Relaxed crystal structures

Rh4Hf3Te4 (P-43m), relaxed in r2SCAN:
{"group": "P-43m", "cell": {"a": 6.26}, "sites": [["Hf", "3c", 0, 0.5, 0.5], ["Te", "1b", 0.5, 0.5, 0.5], ["Te", "3d", 0.5, 0, 0], ["Rh", "4e", 0.2639, 0.2639, 0.2639]]}

Hf2Ta4Rh7Sb7 (P1), relaxed in r2SCAN:
{"group": "P1", "cell": {"a": 7.571, "b": 7.564, "c": 7.562, "alpha": 99.6, "beta": 99.48, "gamma": 99.68}, "sites": [["Hf", "1a", 0.5714, 0.2857, 0.1429], ["Hf", "1a", 0.8616, 0.4223, 0.7105], ["Ta", "1a", 0.1447, 0.5709, 0.2884], ["Ta", "1a", 0.7123, 0.8577, 0.4244], ["Ta", "1a", 0.2853, 0.1417, 0.5731], ["Ta", "1a", 0.4265, 0.7068, 0.8616], ["Rh", "1a", 0.2616, 0.2668, 0.2738], ["Rh", "1a", 0.6523, 0.9509, 0.1134], ["Rh", "1a", 0.1223, 0.6532, 0.968], ["Rh", "1a", 0.9626, 0.1029, 0.6499], ["Rh", "1a", 0.829, 0.5452, 0.3902], ["Rh", "1a", 0.3924, 0.821, 0.5372], ["Rh", "1a", 0.5284, 0.39, 0.8177], ["Sb", "1a", 0.5087, 0.5069, 0.5052], ["Sb", "1a", 0.336, 0.931, 0.2125], ["Sb", "1a", 0.2049, 0.3286, 0.9316], ["Sb", "1a", 0.9263, 0.2068, 0.3354], ["Sb", "1a", 0.6535, 0.0641, 0.7913], ["Sb", "1a", 0.7944, 0.6513, 0.0646], ["Sb", "1a", 0.0736, 0.7894, 0.6588]]}

Hf2Ta4Rh5Ir2Sb7 (C2), relaxed in r2SCAN:
{"group": "C2", "cell": {"a": 13.799, "b": 6.22, "c": 9.759, "beta": 98.18}, "sites": [["Ta", "4c", 0.2132, 0.4963, 0.1409], ["Ta", "4c", 0.0741, 0.5, 0.7175], ["Hf", "4c", 0.1408, 0.004, 0.4293], ["Sb", "2a", 0, 0.5064, 0], ["Sb", "4c", 0.1983, -0.0025, 0.1339], ["Sb", "4c", 0.0686, -0.0034, 0.7275], ["Sb", "4c", 0.1438, 0.5044, 0.4324], ["Rh", "4c", 0.0724, 0.2741, 0.2247], ["Rh", "4c", 0.1538, 0.728, 0.9224], ["Ir", "4c", 0.2868, 0.7505, 0.3486], ["Rh", "2b", 0, 0.7447, 0.5]]}

Hf2Ta4Rh5Ir2Sb7 (C2), relaxed in MS2:
{"group": "C2", "cell": {"a": 13.73, "b": 6.188, "c": 9.706, "beta": 98.22}, "sites": [["Ta", "4c", 0.2132, 0.4963, 0.1413], ["Ta", "4c", 0.0742, 0.4997, 0.717], ["Hf", "4c", 0.1411, 0.004, 0.4293], ["Sb", "2a", 0, 0.5081, 0], ["Sb", "4c", 0.1982, -0.0025, 0.1335], ["Sb", "4c", 0.0687, -0.0033, 0.7278], ["Sb", "4c", 0.1435, 0.5044, 0.4319], ["Rh", "4c", 0.072, 0.2728, 0.2237], ["Rh", "4c", 0.1534, 0.7285, 0.9225], ["Ir", "4c", 0.2866, 0.7506, 0.3488], ["Rh", "2b", 0, 0.7456, 0.5]]}

Hf6Rh7As3Te4 (R3), relaxed in r2SCAN:
{"group": "R3", "cell": {"a": 11.589, "c": 10.571}, "sites": [["Hf", "9b", 0.2345, 0.1857, 0.3299], ["Hf", "9b", 0.756, 0.7975, 0.6666], ["Rh", "3a", 0, 0, 0.2606], ["Rh", "9b", 0.7426, 0.7953, 0.9131], ["Rh", "9b", 0.2386, 0.192, 0.5838], ["Te", "3a", 0, 0, 0.5056], ["As", "9b", 0.182, 0.9479, 0.1628], ["Te", "9b", 0.8156, 0.0456, 0.8412]]}

Hf2Ta4Os2Rh5Sb5Te2 (C2), relaxed in r2SCAN:
{"group": "C2", "cell": {"a": 13.792, "b": 6.226, "c": 9.796, "beta": 98.29}, "sites": [["Hf", "4c", 0.2125, 0.497, 0.1439], ["Ta", "4c", 0.0728, 0.5025, 0.7152], ["Ta", "4c", 0.1424, 0.0151, 0.4337], ["Sb", "2a", 0, 0.4958, 0], ["Te", "4c", 0.1998, 0.9949, 0.1364], ["Sb", "4c", 0.0716, 1.0017, 0.7229], ["Sb", "4c", 0.1421, 0.518, 0.43], ["Rh", "4c", 0.0716, 0.264, 0.2324], ["Rh", "4c", 0.1511, 0.7254, 0.9184], ["Os", "4c", 0.2866, 0.7663, 0.3609], ["Rh", "2b", 0, 0.7617, 0.5]]}

Hf2Ta4Rh5Ir2Sb7 (P1), relaxed in r2SCAN:
{"group": "P1", "cell": {"a": 7.584, "b": 7.57, "c": 7.58, "alpha": 99.61, "beta": 99.46, "gamma": 99.72}, "sites": [["Hf", "1a", 0.5714, 0.2857, 0.1429], ["Hf", "1a", 0.8615, 0.4226, 0.7098], ["Ta", "1a", 0.145, 0.5716, 0.2884], ["Ta", "1a", 0.7125, 0.8583, 0.4246], ["Ta", "1a", 0.2852, 0.1419, 0.5729], ["Ta", "1a", 0.426, 0.7067, 0.8618], ["Rh", "1a", 0.2611, 0.2668, 0.2735], ["Rh", "1a", 0.6529, 0.9506, 0.1134], ["Rh", "1a", 0.1218, 0.6534, 0.9681], ["Rh", "1a", 0.9626, 0.1034, 0.6502], ["Ir", "1a", 0.8296, 0.5468, 0.3895], ["Rh", "1a", 0.3927, 0.821, 0.538], ["Ir", "1a", 0.5278, 0.3907, 0.817], ["Sb", "1a", 0.5069, 0.5073, 0.5029], ["Sb", "1a", 0.3368, 0.931, 0.2131], ["Sb", "1a", 0.2025, 0.3281, 0.9327], ["Sb", "1a", 0.9268, 0.2052, 0.3352], ["Sb", "1a", 0.6543, 0.0629, 0.7917], ["Sb", "1a", 0.7961, 0.6544, 0.0628], ["Sb", "1a", 0.0752, 0.7919, 0.6616]]}

Hf2Ta4Rh7Sb6As (P1), relaxed in r2SCAN:
{"group": "P1", "cell": {"a": 7.53, "b": 7.528, "c": 7.517, "alpha": 99.59, "beta": 99.51, "gamma": 99.64}, "sites": [["Hf", "1a", 0.5714, 0.2865, 0.1445], ["Hf", "1a", 0.8565, 0.4203, 0.7061], ["Ta", "1a", 0.1465, 0.5683, 0.2902], ["Ta", "1a", 0.7097, 0.8504, 0.4241], ["Ta", "1a", 0.2877, 0.1398, 0.5725], ["Ta", "1a", 0.4273, 0.7017, 0.8562], ["Rh", "1a", 0.2679, 0.2705, 0.2794], ["Rh", "1a", 0.6526, 0.9484, 0.1118], ["Rh", "1a", 0.1222, 0.6511, 0.9667], ["Rh", "1a", 0.9624, 0.0997, 0.6494], ["Rh", "1a", 0.824, 0.5417, 0.3904], ["Rh", "1a", 0.395, 0.8105, 0.5355], ["Rh", "1a", 0.5277, 0.3888, 0.8105], ["As", "1a", 0.5086, 0.5027, 0.503], ["Sb", "1a", 0.3363, 0.9288, 0.2116], ["Sb", "1a", 0.2044, 0.3262, 0.931], ["Sb", "1a", 0.9269, 0.2031, 0.3339], ["Sb", "1a", 0.6537, 0.0614, 0.7904], ["Sb", "1a", 0.7949, 0.6493, 0.0631], ["Sb", "1a", 0.0738, 0.7866, 0.6577]]}

Hf2Ta4Rh7GeSb5Te (P1), relaxed in r2SCAN:
{"group": "P1", "cell": {"a": 7.528, "b": 7.524, "c": 7.529, "alpha": 99.48, "beta": 99.52, "gamma": 99.79}, "sites": [["Hf", "1a", 0.5714, 0.2865, 0.146], ["Hf", "1a", 0.8488, 0.4208, 0.7017], ["Ta", "1a", 0.1478, 0.5688, 0.2911], ["Ta", "1a", 0.7086, 0.8493, 0.423], ["Ta", "1a", 0.2873, 0.1425, 0.5644], ["Ta", "1a", 0.4282, 0.7032, 0.8508], ["Rh", "1a", 0.2631, 0.2662, 0.2709], ["Rh", "1a", 0.6525, 0.9476, 0.1093], ["Rh", "1a", 0.1214, 0.6468, 0.9632], ["Rh", "1a", 0.9612, 0.1009, 0.6485], ["Rh", "1a", 0.8233, 0.5417, 0.3892], ["Rh", "1a", 0.3932, 0.8137, 0.5331], ["Rh", "1a", 0.5237, 0.3886, 0.8091], ["Ge", "1a", 0.5043, 0.5027, 0.4989], ["Sb", "1a", 0.3358, 0.9258, 0.2074], ["Te", "1a", 0.2029, 0.3259, 0.9268], ["Sb", "1a", 0.9247, 0.2031, 0.333], ["Sb", "1a", 0.6511, 0.0622, 0.7888], ["Sb", "1a", 0.794, 0.6478, 0.062], ["Sb", "1a", 0.0725, 0.7867, 0.6554]]}
